Relaxed point defects in TiSi5N8 (P-6)

Each is one defect in a periodic cell, named by the atoms that it adds and removes. Nearby atoms may have rearranged, and its site needn't be the most stable one. Unless it was free, the lattice is the bulk crystal's, which may come from another functional.

One interstitial N atom (N73Si45Ti9, charge +1), loosely relaxed in r2SCAN:
127
Lattice="0 0 8.7163 13.3422 0 0 6.6711 11.5546 0" pbc="T T T"
Ti 1.651 0.276 0.025
Si 6.003 2.26 0.008
N 4.313 2.617 0.019
N 6.668 3.847 0
Si 5.607 5.205 0.007
Si 12.703 6.112 0.034
N 10.972 6.231 0.013
N 15.812 6.398 0.02
N 6.778 6.474 0.004
N 13.355 7.733 0.017
Si 15.088 7.984 0.009
Si 12.263 9.1 0.016
Ti 6.174 9.899 0.011
N 8.979 9.998 0.015
N 13.267 10.525 0.02
N 13.238 2.841 0.151
N 11.7 2.847 0.297
N 8.858 0.086 1.441
Si 9.409 1.732 1.401
N 11.234 1.994 1.372
N 8.959 4.843 1.437
Si 16.587 10.272 1.446
N 2.448 1.182 1.459
N 6.395 1.39 1.46
Si 3.385 2.617 1.472
N 15.618 3.95 1.466
N 4.664 5.335 1.463
N 13.182 5.278 1.497
Si 16.284 5.563 1.467
Si 10.017 6.226 1.461
Si 7.255 7.27 1.461
N 8.95 7.586 1.466
N 6.439 8.778 1.467
N 15.608 8.822 1.455
N 11.292 9.119 1.464
Si 9.547 9.202 1.469
Si 13.786 11.365 1.458
N 6.652 11.521 1.45
Si 13.93 3.719 1.557
Ti 1.681 0.3 2.937
Ti 12.34 1.289 2.86
Si 6.007 2.262 2.915
N 8.932 2.466 2.871
N 4.317 2.62 2.922
N 6.667 3.851 2.912
Si 8.371 4.102 2.895
Si 5.613 5.212 2.917
Si 12.708 6.117 2.942
N 10.972 6.22 2.916
N 15.822 6.4 2.918
N 6.784 6.477 2.915
N 13.356 7.739 2.921
Si 15.09 7.985 2.912
Si 12.268 9.107 2.912
Ti 6.125 9.954 2.907
N 9.002 10.015 2.915
N 17.542 10.337 2.897
N 13.28 10.529 2.901
N 13.512 2.809 2.971
N 11.098 1.549 4.244
N 0.023 0.002 4.337
Si 9.384 1.64 4.316
N 8.955 4.854 4.347
N 8.787 0.023 4.35
N 2.488 1.171 4.377
N 6.374 1.383 4.369
Si 3.387 2.63 4.38
Si 13.918 3.679 4.433
N 15.622 3.957 4.399
N 4.661 5.339 4.367
N 13.171 5.257 4.391
Si 16.28 5.561 4.376
Si 10.011 6.234 4.365
Si 7.251 7.287 4.365
N 8.949 7.596 4.371
N 6.448 8.802 4.351
N 15.6 8.795 4.367
N 11.294 9.116 4.363
Si 9.548 9.213 4.369
Si 16.567 10.251 4.352
Si 13.742 11.344 4.366
Ti 12.223 1.211 5.712
Ti 1.664 0.302 5.831
Si 5.995 2.263 5.822
N 8.913 2.456 5.759
N 4.304 2.625 5.841
N 6.659 3.852 5.818
Si 8.367 4.093 5.792
Si 5.603 5.212 5.822
Si 12.701 6.109 5.835
N 10.969 6.227 5.818
N 15.808 6.384 5.834
N 6.772 6.482 5.815
N 13.354 7.728 5.831
Si 15.091 7.976 5.825
Si 12.256 9.09 5.819
Ti 6.129 9.926 5.813
N 9 10.016 5.823
N 17.545 10.302 5.796
N 13.236 10.52 5.811
N 13.441 2.795 5.861
N 11.011 1.333 7.094
N 8.745 0.001 7.247
Si 9.331 1.615 7.194
N 8.953 4.855 7.244
N 6.705 11.511 7.23
N 2.45 1.173 7.3
N 6.373 1.381 7.272
Si 3.364 2.62 7.293
Si 13.836 3.678 7.295
N 15.553 3.924 7.343
N 4.641 5.317 7.275
N 13.145 5.26 7.295
Si 16.251 5.538 7.29
Si 10.018 6.229 7.271
Si 7.26 7.269 7.268
N 8.953 7.589 7.273
N 6.448 8.779 7.261
N 15.616 8.798 7.277
N 11.293 9.121 7.279
Si 9.546 9.207 7.273
Si 16.568 10.272 7.251
Si 13.714 11.332 7.267
Ti 12.125 0.971 8.556
N 8.94 2.463 8.648
Si 8.375 4.099 8.691
N 17.572 10.417 8.709

One interstitial N atom (N73Si45Ti9, charge +3), loosely relaxed in r2SCAN:
127
Lattice="0 0 8.7163 13.3422 0 0 6.6711 11.5546 0" pbc="T T T"
Ti 12.226 1.299 0.016
Si 6.159 2.188 0.008
N 8.884 2.422 0.006
N 13.53 2.771 0.011
N 6.65 3.816 0.002
Si 8.384 4.076 0.004
N 6.711 6.486 0.019
N 13.335 7.711 0
Si 12.236 9.073 0.001
N 17.552 10.327 0.006
N 13.256 10.486 0.009
N 4.304 2.395 0.067
N 3.719 1.018 0.562
N 0.142 0.083 1.421
N 8.955 4.838 1.45
N 4.581 5.027 1.446
Si 9.516 9.2 1.443
N 8.792 0.005 1.459
N 2.89 1.347 1.454
N 6.398 1.341 1.483
Si 9.371 1.622 1.462
N 11.092 1.574 1.459
Si 13.883 3.674 1.46
N 15.566 4.071 1.469
N 13.134 5.237 1.454
Si 16.213 5.661 1.456
Si 10.005 6.228 1.453
Si 7.229 7.287 1.459
N 8.923 7.585 1.451
N 6.45 8.819 1.458
N 15.578 8.811 1.458
N 11.26 9.109 1.452
Si 16.573 10.246 1.458
Si 13.758 11.281 1.467
Si 3.622 3.178 1.572
Ti 1.61 0.274 2.918
Ti 12.245 1.295 2.912
Si 6.086 2.235 2.946
N 8.925 2.432 2.913
N 13.533 2.772 2.907
N 6.71 3.831 2.905
Si 8.415 4.076 2.91
Si 5.629 5.151 2.938
Si 12.686 6.085 2.912
N 10.953 6.222 2.909
N 6.705 6.486 2.889
N 15.858 6.453 2.924
N 13.337 7.709 2.907
Si 15.059 8.01 2.919
Si 12.236 9.07 2.908
Ti 6.122 9.935 2.923
N 8.978 10.036 2.897
N 17.556 10.329 2.908
N 13.25 10.486 2.917
N 4.404 2.684 2.985
N 2.535 1.165 4.286
N 8.918 7.59 4.346
N 6.752 11.548 4.304
N 8.793 0.008 4.363
N 6.396 1.346 4.382
Si 9.377 1.625 4.367
N 11.104 1.566 4.365
Si 3.409 2.64 4.383
Si 13.935 3.663 4.364
N 2.301 3.959 4.363
N 8.956 4.842 4.363
N 13.163 5.225 4.359
N 4.67 5.308 4.366
Si 16.293 5.573 4.37
Si 10.001 6.232 4.361
Si 7.221 7.272 4.356
N 6.422 8.794 4.359
N 15.586 8.812 4.369
N 11.269 9.096 4.36
Si 9.532 9.204 4.356
Si 16.577 10.25 4.365
Si 13.753 11.297 4.371
Ti 1.678 0.323 5.748
Ti 12.236 1.282 5.819
Si 6.035 2.232 5.824
N 8.923 2.438 5.816
N 4.341 2.611 5.831
N 13.528 2.766 5.816
N 6.675 3.827 5.817
Si 8.384 4.074 5.812
Si 5.619 5.181 5.814
Si 12.694 6.077 5.812
N 10.956 6.219 5.814
N 15.836 6.409 5.818
N 6.75 6.477 5.814
N 13.343 7.701 5.813
Si 15.071 7.984 5.814
Si 12.244 9.064 5.812
Ti 6.133 9.937 5.813
N 8.971 10.024 5.801
N 17.564 10.334 5.814
N 13.252 10.482 5.817
N 2.444 1.211 7.228
Si 3.349 2.645 7.203
Si 9.528 9.203 7.249
N 8.793 0.006 7.266
N 6.394 1.334 7.269
Si 9.371 1.624 7.264
N 11.095 1.571 7.267
Si 13.921 3.661 7.272
N 2.295 3.972 7.299
N 8.94 4.839 7.272
N 13.161 5.226 7.268
N 4.66 5.264 7.274
Si 16.287 5.583 7.265
Si 9.999 6.227 7.264
Si 7.226 7.273 7.265
N 8.92 7.587 7.269
N 6.415 8.787 7.261
N 15.584 8.813 7.261
N 11.268 9.102 7.264
Si 16.577 10.25 7.263
Si 13.758 11.282 7.266
N 6.734 11.528 7.279
Ti 1.544 0.245 8.594
Si 5.619 5.177 8.699
Si 12.685 6.087 8.714
N 10.952 6.223 8.714
N 15.856 6.457 8.708
Si 15.056 8.015 8.712
Ti 6.112 9.917 8.707
N 8.947 10.019 8.703

One interstitial N atom (N73Si45Ti9, charge -1), loosely relaxed in r2SCAN:
127
Lattice="0 0 8.7163 13.3422 0 0 6.6711 11.5546 0" pbc="T T T"
Si 5.993 2.266 0.002
N 8.915 2.422 0.004
N 4.31 2.622 0.004
Si 8.383 4.058 0.002
Si 5.636 5.232 0.002
N 10.964 6.187 0
N 15.843 6.402 0
N 6.787 6.511 0.004
N 13.219 10.52 0
N 0 0 0.769
N 8.762 0.007 1.452
N 2.438 1.161 1.452
N 6.362 1.381 1.452
N 11.116 1.532 1.452
Si 9.405 1.61 1.453
Si 3.362 2.604 1.452
Si 13.929 3.715 1.452
N 2.296 3.964 1.452
N 8.964 4.82 1.453
N 13.186 5.285 1.452
N 4.686 5.354 1.452
Si 16.302 5.557 1.452
Si 10.004 6.213 1.452
Si 7.245 7.341 1.452
N 8.955 7.585 1.452
N 15.514 8.777 1.452
N 6.457 8.862 1.452
N 11.326 9.048 1.453
Si 9.594 9.189 1.453
Si 16.502 10.207 1.452
Si 13.721 11.34 1.452
N 13.341 0.001 2.134
Si 5.993 2.266 2.903
N 8.915 2.422 2.901
N 4.31 2.622 2.901
N 13.466 2.911 2.909
N 6.671 3.852 2.907
Si 8.383 4.058 2.903
Si 5.636 5.232 2.903
Si 12.7 6.09 2.908
N 10.964 6.188 2.905
N 15.844 6.402 2.905
N 6.787 6.511 2.901
N 13.342 7.703 2.914
Si 15.06 7.954 2.908
Si 12.266 9.066 2.909
N 9.13 9.993 2.91
N 17.431 10.207 2.91
N 13.219 10.52 2.905
Ti 1.761 0.248 2.966
Ti 12.246 1.403 2.967
Ti 6.004 9.905 2.966
N 8.751 0.005 4.36
N 2.485 1.199 4.404
N 6.359 1.381 4.356
Si 9.366 1.617 4.366
N 11.061 1.555 4.405
Si 3.387 2.635 4.365
Si 13.935 3.703 4.366
N 2.3 3.975 4.359
N 8.965 4.818 4.356
N 13.181 5.274 4.365
N 4.687 5.356 4.356
Si 16.304 5.565 4.358
Si 10.009 6.208 4.358
Si 7.259 7.304 4.365
N 8.963 7.576 4.359
N 6.466 8.803 4.404
N 15.526 8.779 4.365
N 11.319 9.058 4.365
Si 9.581 9.19 4.367
Si 16.509 10.217 4.367
Si 13.714 11.338 4.358
N 13.34 0 4.483
Ti 1.64 0.281 5.81
Ti 12.278 1.281 5.811
Si 6.006 2.267 5.81
N 8.869 2.422 5.811
N 4.332 2.662 5.81
N 13.494 2.844 5.81
N 6.671 3.852 5.811
Si 8.375 4.068 5.811
Si 5.631 5.22 5.81
Si 12.698 6.094 5.81
N 10.964 6.187 5.811
N 15.845 6.403 5.811
N 6.81 6.471 5.81
N 13.342 7.703 5.81
Si 15.058 7.951 5.811
Si 12.27 9.066 5.81
Ti 6.093 9.993 5.811
N 9.058 10.002 5.811
N 17.475 10.264 5.811
N 13.218 10.521 5.811
N -0.001 0 7.135
N 2.486 1.199 7.216
N 11.061 1.555 7.217
N 6.465 8.802 7.217
N 8.75 0.005 7.262
N 6.359 1.382 7.265
Si 9.366 1.617 7.256
Si 3.387 2.635 7.255
Si 13.935 3.704 7.254
N 2.3 3.975 7.262
N 8.965 4.818 7.265
N 13.182 5.274 7.256
N 4.688 5.357 7.265
Si 16.304 5.565 7.263
Si 10.009 6.207 7.264
Si 7.259 7.304 7.256
N 8.963 7.576 7.262
N 15.525 8.779 7.256
N 11.319 9.057 7.256
Si 9.582 9.19 7.255
Si 16.509 10.217 7.255
Si 13.713 11.338 7.264
Ti 1.763 0.248 8.655
Ti 12.246 1.404 8.655
N 13.465 2.911 8.711
N 6.671 3.852 8.715
Si 12.7 6.09 8.713
N 13.342 7.703 8.708
Si 15.06 7.954 8.713
Si 12.266 9.066 8.713
Ti 6.004 9.904 8.655
N 9.131 9.993 8.712
N 17.431 10.208 8.712

One interstitial N atom (N73Si45Ti9, charge -3), loosely relaxed in r2SCAN:
127
Lattice="0 0 8.7163 13.3422 0 0 6.6711 11.5546 0" pbc="T T T"
Ti 2.936 0.178 0.003
Si 12.045 9.465 0.001
N 11.181 11.063 0.024
Si 9.424 1.644 1.448
N 11.121 1.622 1.414
Si 13.894 3.698 1.445
N 8.94 4.812 1.447
N 4.649 5.339 1.448
N 13.164 5.29 1.444
Si 16.26 5.598 1.438
Si 9.996 6.201 1.45
N 6.449 8.813 1.443
Si 16.61 10.242 1.425
Si 13.801 11.328 1.444
N 8.834 0.031 1.475
N 6.408 1.377 1.459
Si 3.356 2.677 1.483
N 15.606 4.003 1.451
Si 7.205 7.293 1.453
N 8.908 7.529 1.474
N 15.59 8.805 1.456
N 11.23 8.958 1.505
Si 9.49 9.148 1.461
N 2.47 1.247 1.564
N 19.893 11.548 1.566
Ti 1.62 0.317 2.874
Ti 12.231 1.278 2.893
Si 6 2.254 2.9
N 8.91 2.437 2.904
N 4.328 2.671 2.914
N 13.465 2.835 2.899
N 6.661 3.848 2.906
Si 8.369 4.066 2.903
Si 5.598 5.207 2.905
Si 12.698 6.096 2.902
N 10.953 6.177 2.909
N 15.824 6.416 2.908
N 6.746 6.486 2.909
N 13.343 7.715 2.92
Si 15.069 7.99 2.897
Si 12.23 9.059 2.892
Ti 6.097 9.977 2.89
N 8.972 10.003 2.894
N 17.505 10.281 2.914
N 13.23 10.505 2.886
N 8.747 0.005 4.355
N 13.303 0.01 4.352
N 2.443 1.183 4.357
N 6.353 1.368 4.355
N 11.057 1.541 4.356
Si 9.367 1.617 4.356
Si 3.365 2.609 4.356
Si 13.909 3.668 4.356
N 15.618 3.961 4.355
N 8.939 4.833 4.356
N 4.653 5.344 4.356
N 13.17 5.258 4.356
Si 16.269 5.56 4.356
Si 9.991 6.221 4.356
Si 7.223 7.315 4.355
N 8.937 7.587 4.355
N 6.45 8.821 4.355
N 15.559 8.798 4.356
N 11.278 9.099 4.357
Si 9.523 9.225 4.355
Si 16.544 10.24 4.356
Si 13.709 11.315 4.354
Ti 1.622 0.316 5.84
Ti 12.233 1.277 5.818
Si 6 2.254 5.811
N 8.909 2.437 5.808
N 4.328 2.673 5.797
N 13.467 2.834 5.812
N 6.661 3.847 5.806
Si 8.368 4.065 5.809
Si 5.599 5.207 5.806
Si 12.698 6.096 5.81
N 10.953 6.178 5.804
N 15.822 6.415 5.804
N 6.747 6.485 5.801
N 13.342 7.716 5.794
Si 15.068 7.99 5.815
Si 12.23 9.062 5.822
Ti 6.099 9.976 5.821
N 8.969 10 5.816
N 17.506 10.282 5.796
N 13.232 10.506 5.823
N 2.482 1.238 7.147
N 19.895 11.549 7.141
N 8.836 0.031 7.236
Si 3.358 2.675 7.229
N 8.909 7.528 7.238
N 11.229 8.976 7.209
N 6.405 1.374 7.253
Si 9.425 1.645 7.263
N 11.122 1.623 7.296
Si 13.894 3.697 7.266
N 15.606 4.001 7.261
N 8.94 4.811 7.264
N 4.649 5.339 7.263
N 13.164 5.29 7.268
Si 16.259 5.597 7.273
Si 9.996 6.2 7.262
Si 7.206 7.293 7.258
N 6.449 8.813 7.266
N 15.59 8.806 7.255
Si 9.488 9.149 7.25
Si 16.611 10.242 7.285
Si 13.804 11.328 7.265
Ti 12.36 1.254 8.714
Si 5.977 2.213 8.714
N 8.908 2.432 8.714
N 4.279 2.603 8.715
N 13.453 2.874 8.714
N 6.634 3.823 8.714
Si 8.35 4.052 8.714
Si 5.597 5.202 8.714
N 10.94 6.171 8.714
Si 12.693 6.187 8.714
N 15.796 6.449 8.713
N 6.745 6.477 8.713
N 13.268 7.807 8.714
Si 14.973 8.043 8.714
N 8.815 9.867 8.713
Ti 6.382 10.057 8.714
N 17.6 10.316 8.713
N 13.544 10.427 8.712

One interstitial N atom (N73Si45Ti9, charge +2, atomic moments summing to 0.8 μB), loosely relaxed in r2SCAN:
127
Lattice="0 0 8.7163 13.3422 0 0 6.6711 11.5546 0" pbc="T T T"
Ti 12.261 1.274 0.004
Si 6.129 2.186 0.018
N 8.884 2.422 0.006
N 13.525 2.781 0.008
N 6.638 3.813 0.002
Si 8.374 4.07 0.002
N 6.716 6.485 0.015
N 13.337 7.713 0.001
Si 15.061 8.009 0
Si 12.239 9.078 0.002
N 17.564 10.322 0.004
N 13.259 10.491 0.012
N 4.274 2.338 0.07
N 3.719 0.945 0.547
N 0.109 0.059 1.428
N 2.789 1.302 1.447
N 11.101 1.567 1.448
N 8.949 4.838 1.448
N 4.595 5.066 1.446
Si 9.521 9.203 1.442
N 8.798 0.005 1.458
N 6.409 1.349 1.49
Si 9.385 1.622 1.459
Si 13.878 3.672 1.457
N 15.565 4.056 1.473
N 13.136 5.24 1.453
Si 16.233 5.64 1.459
Si 10.003 6.227 1.451
Si 7.227 7.296 1.456
N 8.925 7.585 1.452
N 6.463 8.828 1.45
N 15.58 8.811 1.458
N 11.267 9.105 1.454
Si 16.585 10.246 1.454
Si 13.764 11.291 1.47
Si 3.535 3.036 1.583
Ti 1.637 0.295 2.898
Ti 12.245 1.282 2.907
Si 6.072 2.241 2.946
N 8.93 2.432 2.911
N 13.529 2.776 2.905
N 6.708 3.834 2.907
Si 8.411 4.072 2.909
Si 5.623 5.156 2.93
Si 12.689 6.087 2.91
N 10.954 6.218 2.906
N 15.856 6.443 2.923
N 6.707 6.491 2.888
N 13.339 7.711 2.907
Si 15.065 8.004 2.917
Si 12.24 9.073 2.909
Ti 6.136 9.954 2.912
N 8.993 10.041 2.895
N 17.557 10.325 2.908
N 13.252 10.49 2.918
N 4.394 2.681 2.991
N 2.516 1.17 4.308
N 8.92 7.59 4.343
N 6.731 11.553 4.31
N 8.792 0.008 4.363
N 6.395 1.351 4.385
Si 9.385 1.624 4.365
N 11.103 1.56 4.361
Si 3.403 2.631 4.393
Si 13.932 3.662 4.362
N 2.299 3.959 4.369
N 8.957 4.843 4.362
N 13.165 5.231 4.356
N 4.67 5.312 4.367
Si 16.293 5.57 4.371
Si 10 6.234 4.36
Si 7.217 7.283 4.354
N 6.436 8.809 4.353
N 15.584 8.81 4.368
N 11.272 9.095 4.361
Si 9.53 9.209 4.357
Si 16.58 10.249 4.363
Si 13.754 11.303 4.372
Ti 1.641 0.313 5.753
Ti 12.243 1.284 5.824
Si 6.034 2.238 5.828
N 8.922 2.436 5.815
N 4.344 2.616 5.837
N 13.511 2.786 5.814
N 6.679 3.831 5.818
Si 8.387 4.072 5.811
Si 5.62 5.186 5.813
Si 12.696 6.078 5.811
N 10.957 6.215 5.814
N 15.836 6.412 5.818
N 6.749 6.484 5.814
N 13.341 7.705 5.813
Si 15.071 7.985 5.815
Si 12.244 9.068 5.814
Ti 6.14 9.951 5.815
N 8.974 10.017 5.803
N 17.559 10.326 5.813
N 13.254 10.487 5.819
N 2.402 1.24 7.18
Si 3.341 2.639 7.206
N 8.797 0.007 7.267
N 6.392 1.338 7.273
Si 9.381 1.626 7.266
N 11.098 1.579 7.272
Si 13.921 3.662 7.271
N 15.637 3.979 7.301
N 8.938 4.839 7.271
N 13.163 5.233 7.267
N 4.659 5.266 7.272
Si 16.287 5.584 7.267
Si 9.998 6.226 7.265
Si 7.226 7.285 7.265
N 8.924 7.584 7.268
N 6.434 8.804 7.264
N 15.583 8.813 7.264
N 11.271 9.104 7.265
Si 9.526 9.205 7.251
Si 16.586 10.249 7.267
Si 13.763 11.289 7.269
N 6.705 11.548 7.265
Ti 1.673 0.305 8.647
Si 5.612 5.184 8.705
Si 12.688 6.089 8.714
N 10.955 6.22 8.714
N 15.856 6.45 8.713
Ti 6.156 9.965 8.707
N 8.96 10.017 8.704

One interstitial N atom (N73Si45Ti9, charge -2, atomic moments summing to 0.8 μB), loosely relaxed in r2SCAN:
127
Lattice="0 0 8.7163 13.3422 0 0 6.6711 11.5546 0" pbc="T T T"
Si 12.102 9.316 0.001
N 11.293 10.998 0.029
Si 9.415 1.648 1.447
N 11.114 1.628 1.413
Si 13.893 3.7 1.447
N 15.608 3.998 1.448
N 8.934 4.818 1.447
N 4.647 5.331 1.446
N 13.167 5.293 1.445
Si 16.262 5.593 1.442
N 6.459 8.832 1.433
Si 16.595 10.244 1.432
N 8.822 0.031 1.469
N 2.468 1.233 1.535
N 6.403 1.382 1.459
Si 3.353 2.674 1.489
Si 9.993 6.204 1.451
Si 7.205 7.305 1.452
N 8.908 7.541 1.464
N 15.574 8.81 1.451
N 11.243 8.929 1.509
Si 9.509 9.148 1.47
Si 13.79 11.34 1.46
N 19.883 11.552 1.573
Ti 1.61 0.304 2.874
Ti 12.225 1.287 2.889
Si 5.998 2.261 2.903
N 8.904 2.437 2.904
N 4.321 2.658 2.914
N 13.469 2.834 2.898
N 6.656 3.852 2.905
Si 8.365 4.068 2.903
Si 5.599 5.214 2.905
Si 12.693 6.094 2.905
N 10.95 6.176 2.908
N 15.826 6.416 2.907
N 6.74 6.498 2.906
N 13.346 7.711 2.92
Si 15.067 7.985 2.9
Si 12.236 9.052 2.899
Ti 6.09 9.975 2.891
N 8.989 10.009 2.896
N 17.497 10.279 2.913
N 13.223 10.507 2.889
N 8.743 0.006 4.355
N 13.319 0.004 4.356
N 2.437 1.173 4.356
N 6.353 1.372 4.355
N 11.055 1.533 4.356
Si 9.364 1.618 4.356
Si 3.359 2.605 4.355
Si 13.908 3.669 4.356
N 15.618 3.959 4.355
N 8.933 4.836 4.356
N 4.654 5.342 4.356
N 13.168 5.256 4.356
Si 16.271 5.558 4.356
Si 9.99 6.218 4.356
Si 7.223 7.319 4.356
N 8.938 7.589 4.356
N 6.454 8.828 4.356
N 15.555 8.798 4.356
N 11.282 9.094 4.357
Si 9.531 9.222 4.356
Si 16.538 10.24 4.355
Si 13.706 11.319 4.354
Ti 1.611 0.302 5.834
Ti 12.227 1.287 5.822
Si 5.998 2.26 5.807
N 8.904 2.437 5.808
N 4.321 2.658 5.796
N 13.469 2.834 5.813
N 6.657 3.852 5.807
Si 8.365 4.068 5.808
Si 5.6 5.214 5.806
Si 12.694 6.095 5.807
N 10.95 6.177 5.804
N 15.826 6.415 5.804
N 6.741 6.498 5.805
N 13.345 7.712 5.793
Si 15.067 7.985 5.812
Si 12.237 9.055 5.814
Ti 6.09 9.976 5.82
N 8.988 10.008 5.816
N 17.497 10.279 5.798
N 13.226 10.508 5.82
N 19.883 11.553 7.139
N 8.824 0.032 7.241
N 2.476 1.228 7.175
Si 3.354 2.673 7.222
N 8.911 7.541 7.248
N 11.245 8.947 7.206
Si 9.51 9.15 7.243
Si 13.793 11.34 7.247
N 6.398 1.38 7.252
Si 9.417 1.649 7.264
N 11.115 1.63 7.299
Si 13.893 3.7 7.265
N 15.608 3.997 7.264
N 8.934 4.818 7.264
N 4.647 5.331 7.265
N 13.167 5.293 7.267
Si 16.261 5.593 7.269
Si 9.993 6.203 7.262
Si 7.207 7.305 7.259
N 6.461 8.832 7.278
N 15.574 8.809 7.26
Si 16.596 10.244 7.279
Ti 3.01 0.237 8.715
Ti 12.355 1.278 8.714
Si 5.994 2.227 8.714
N 8.894 2.435 8.714
N 4.271 2.528 8.714
N 13.453 2.882 8.714
N 6.627 3.834 8.714
Si 8.347 4.061 8.714
Si 5.598 5.218 8.714
N 10.939 6.175 8.714
Si 12.687 6.168 8.714
N 15.795 6.442 8.714
N 6.74 6.493 8.713
N 13.274 7.803 8.714
Si 14.995 8.024 8.714
N 8.947 9.929 8.714
Ti 6.296 10.071 8.714
N 17.582 10.313 8.714
N 13.48 10.469 8.711

One interstitial Ti atom (N72Si45Ti10, charge +4), loosely relaxed in r2SCAN:
127
Lattice="0 0 8.7163 13.3422 0 0 6.6711 11.5546 0" pbc="T T T"
Ti 1.709 0.281 0.01
Ti 12.268 0.946 0.004
Si 5.982 2.226 0.006
N 9.014 2.542 0.006
N 4.306 2.584 0.007
N 13.246 2.846 0.006
Ti 11.048 3.398 0.005
N 6.622 3.831 0.005
Si 8.268 4.161 0.006
Si 5.583 5.212 0.006
N 10.995 6.028 0.006
Si 12.768 6.106 0.006
N 6.84 6.422 0.007
N 15.787 6.378 0.006
N 13.357 7.724 0.006
Si 15.101 7.98 0.006
Si 12.262 9.098 0.007
Ti 6.182 9.823 0.007
N 8.953 9.983 0.007
N 17.599 10.438 0.006
N 13.27 10.513 0.006
N 8.809 0.029 1.447
N 13.279 0.036 1.443
N 11.078 1.91 1.386
N 15.608 3.933 1.437
N 9.058 4.773 1.442
N 8.969 7.572 1.448
N 2.442 1.177 1.46
N 6.425 1.385 1.452
Si 9.33 1.643 1.498
Si 3.388 2.616 1.462
Si 13.922 3.646 1.466
N 13.124 5.2 1.46
N 4.657 5.344 1.46
Si 16.27 5.551 1.458
Si 10.035 6.236 1.482
Si 7.271 7.258 1.466
N 6.452 8.769 1.488
N 15.628 8.803 1.452
N 11.288 9.094 1.454
Si 9.547 9.203 1.468
Si 16.59 10.257 1.456
Si 13.747 11.328 1.462
Ti 1.67 0.311 2.935
Ti 12.244 1.317 2.916
Si 6.022 2.255 2.91
N 8.886 2.437 2.931
N 4.33 2.61 2.902
N 13.499 2.77 2.922
N 6.675 3.854 2.899
Si 8.374 4.081 2.933
Si 5.613 5.213 2.912
Si 12.721 6.095 2.925
N 10.985 6.219 2.917
N 15.808 6.38 2.908
N 6.811 6.463 2.913
N 13.364 7.714 2.902
Si 15.102 7.972 2.911
Si 12.264 9.081 2.911
Ti 6.12 9.953 2.929
N 8.975 10.017 2.91
N 17.551 10.365 2.911
N 13.258 10.509 2.907
N 8.779 0.006 4.364
N 13.33 0.034 4.374
N 2.507 1.16 4.366
N 6.387 1.379 4.364
Si 9.348 1.618 4.364
N 11.081 1.597 4.364
Si 3.416 2.628 4.365
Si 13.95 3.671 4.364
N 2.301 3.944 4.364
N 8.982 4.843 4.364
N 13.175 5.227 4.364
N 4.673 5.344 4.364
Si 16.288 5.558 4.364
Si 10.021 6.242 4.364
Si 7.26 7.283 4.365
N 8.953 7.599 4.364
N 6.42 8.797 4.366
N 15.62 8.788 4.364
N 11.293 9.106 4.364
Si 9.549 9.217 4.365
Si 16.565 10.252 4.364
Si 13.73 11.33 4.364
Ti 1.671 0.31 5.797
Ti 12.247 1.312 5.805
Si 6.021 2.255 5.819
N 8.887 2.437 5.797
N 4.33 2.608 5.828
N 13.499 2.77 5.806
N 6.675 3.853 5.828
Si 8.374 4.081 5.795
Si 5.613 5.213 5.816
Si 12.721 6.095 5.803
N 10.985 6.22 5.812
N 15.808 6.38 5.82
N 6.812 6.462 5.817
N 13.364 7.714 5.825
Si 15.101 7.972 5.818
Si 12.264 9.081 5.818
Ti 6.119 9.954 5.803
N 8.978 10.017 5.821
N 17.551 10.365 5.819
N 13.258 10.509 5.822
Si 9.332 1.643 7.23
Si 10.035 6.236 7.247
N 6.451 8.767 7.245
N 8.808 0.03 7.28
N 13.278 0.03 7.296
N 2.437 1.179 7.275
N 6.425 1.385 7.276
N 11.079 1.907 7.346
Si 3.387 2.616 7.268
Si 13.922 3.646 7.261
N 15.608 3.933 7.29
N 9.058 4.773 7.286
N 13.124 5.2 7.268
N 4.657 5.344 7.268
Si 16.27 5.551 7.27
Si 7.271 7.258 7.264
N 8.969 7.572 7.28
N 15.628 8.803 7.276
N 11.289 9.094 7.276
Si 9.547 9.203 7.262
Si 16.59 10.257 7.273
Si 13.748 11.328 7.267
